Relaxed surfaces of N16V15 (P-6m2)

Miller indices refer to the conventional cell with roughly a = 2.7 Å, c = 40.6 Å. A slab's termination, or an adsorbate's site, needn't be the most stable one. Unless it was free, the lattice is the bulk crystal's, which may come from another functional.

A (10-12) slab (80 N and 75 V atoms, net moment 22.9 μB), relaxed in r2SCAN with the first 89 atoms held:
155
Lattice="2.7364 0 0 0 40.8696 0 0 0 29.7999" pbc="T T F"
N 0 23.714 11.582
V 1.368 30.341 11.56
N 1.368 5.145 11.8
V 0 11.768 11.778
N 0 39.459 11.829
N 0 26.328 11.887
V 1.368 32.955 11.865
N 0 40.814 11.988
N 1.368 7.756 12.104
V 0 14.382 12.083
N 0 28.943 12.192
V 1.368 35.577 12.171
N 1.368 10.37 12.41
V 0 16.996 12.388
N 0 31.556 12.497
V 1.368 38.182 12.476
N 1.368 12.984 12.715
V 0 19.61 12.693
N 0 34.167 12.802
V 1.368 1.039 12.911
N 1.368 15.598 13.02
V 0 22.224 12.998
N 0 36.758 13.105
V 1.368 3.644 13.215
N 1.368 18.212 13.325
V 0 24.838 13.304
V 1.368 6.266 13.521
N 1.368 20.826 13.63
V 0 27.452 13.609
V 1.368 8.879 13.826
N 0 2.28 13.851
N 1.368 23.44 13.936
V 0 30.066 13.914
V 1.368 11.494 14.131
N 0 4.87 14.153
N 1.368 26.054 14.241
V 0 32.68 14.219
N 1.368 39.184 14.183
N 1.368 40.54 14.342
V 1.368 14.107 14.437
N 0 7.481 14.458
N 1.368 28.668 14.546
V 0 35.302 14.525
V 1.368 16.721 14.742
N 0 10.095 14.763
V 0 37.907 14.829
N 1.368 31.282 14.851
V 1.368 19.336 15.047
N 0 12.709 15.069
N 1.368 33.892 15.156
V 0 0.764 15.265
N 0 15.323 15.374
V 1.368 21.95 15.352
N 1.368 36.483 15.458
V 0 3.369 15.569
N 0 17.937 15.679
V 1.368 24.564 15.657
V 0 5.991 15.875
N 0 20.551 15.984
V 1.368 27.177 15.963
N 1.368 2.005 16.205
V 0 8.605 16.18
N 0 23.165 16.289
V 1.368 29.792 16.268
N 1.368 4.596 16.507
V 0 11.219 16.485
N 0 38.909 16.537
N 0 25.779 16.595
V 1.368 32.405 16.573
N 0 40.265 16.695
N 1.368 7.206 16.812
V 0 13.833 16.79
N 0 28.393 16.9
V 1.368 35.027 16.879
N 1.368 9.82 17.117
V 0 16.447 17.096
N 0 31.007 17.205
V 1.368 37.632 17.183
N 1.368 12.434 17.422
V 0 19.061 17.401
N 0 33.617 17.51
V 1.368 0.489 17.618
N 1.368 15.048 17.728
V 0 21.675 17.706
N 0 36.208 17.812
V 1.368 3.094 17.923
N 1.368 17.662 18.033
V 0 24.289 18.011
V 1.368 5.716 18.229
N 0 1.019 6.958
V 1.368 1.468 7.932
V 1.368 4.143 8.584
V 1.368 6.787 8.912
N 0 2.823 9.034
V 1.368 9.407 9.219
N 0 5.402 9.382
N 1.368 0.461 9.503
V 1.368 12.029 9.52
N 0 8.028 9.693
V 1.368 14.646 9.823
N 0 10.647 10.001
V 1.368 17.261 10.128
N 0 13.264 10.301
V 1.368 19.879 10.432
V 0 1.229 10.469
N 0 15.88 10.606
V 1.368 22.498 10.752
V 0 3.881 10.85
N 0 18.496 10.911
V 1.368 25.101 11.072
V 0 6.524 11.174
N 0 21.113 11.215
V 1.368 27.713 11.38
N 1.368 2.531 11.488
V 0 9.148 11.482
N 1.368 20.276 18.322
V 0 26.892 18.313
N 0 1.575 18.378
V 1.368 8.323 18.58
N 1.368 22.889 18.627
V 0 29.501 18.615
N 0 4.266 18.671
V 1.368 10.936 18.891
N 1.368 25.498 18.932
V 0 32.118 18.923
N 0 6.91 18.993
N 1.368 38.402 18.952
V 1.368 13.549 19.196
N 1.368 28.106 19.233
N 0 9.543 19.32
V 0 34.757 19.261
V 1.368 16.16 19.501
N 1.368 30.718 19.534
N 0 12.165 19.625
V 1.368 18.77 19.803
V 0 37.495 19.754
N 0 14.783 19.931
N 1.368 33.335 19.852
V 1.368 21.377 20.103
N 0 17.398 20.236
N 1.368 35.901 20.266
V 1.368 23.978 20.406
N 0 20.009 20.533
V 1.368 26.575 20.706
N 0 22.617 20.838
V 1.368 29.162 21.001
N 0 25.221 21.142
V 1.368 31.738 21.301
N 0 27.822 21.444
N 0 37.977 21.48
N 0 30.416 21.744
V 1.368 34.289 21.67
N 0 32.989 22.074
V 1.368 36.762 22.054
N 0 35.528 22.532
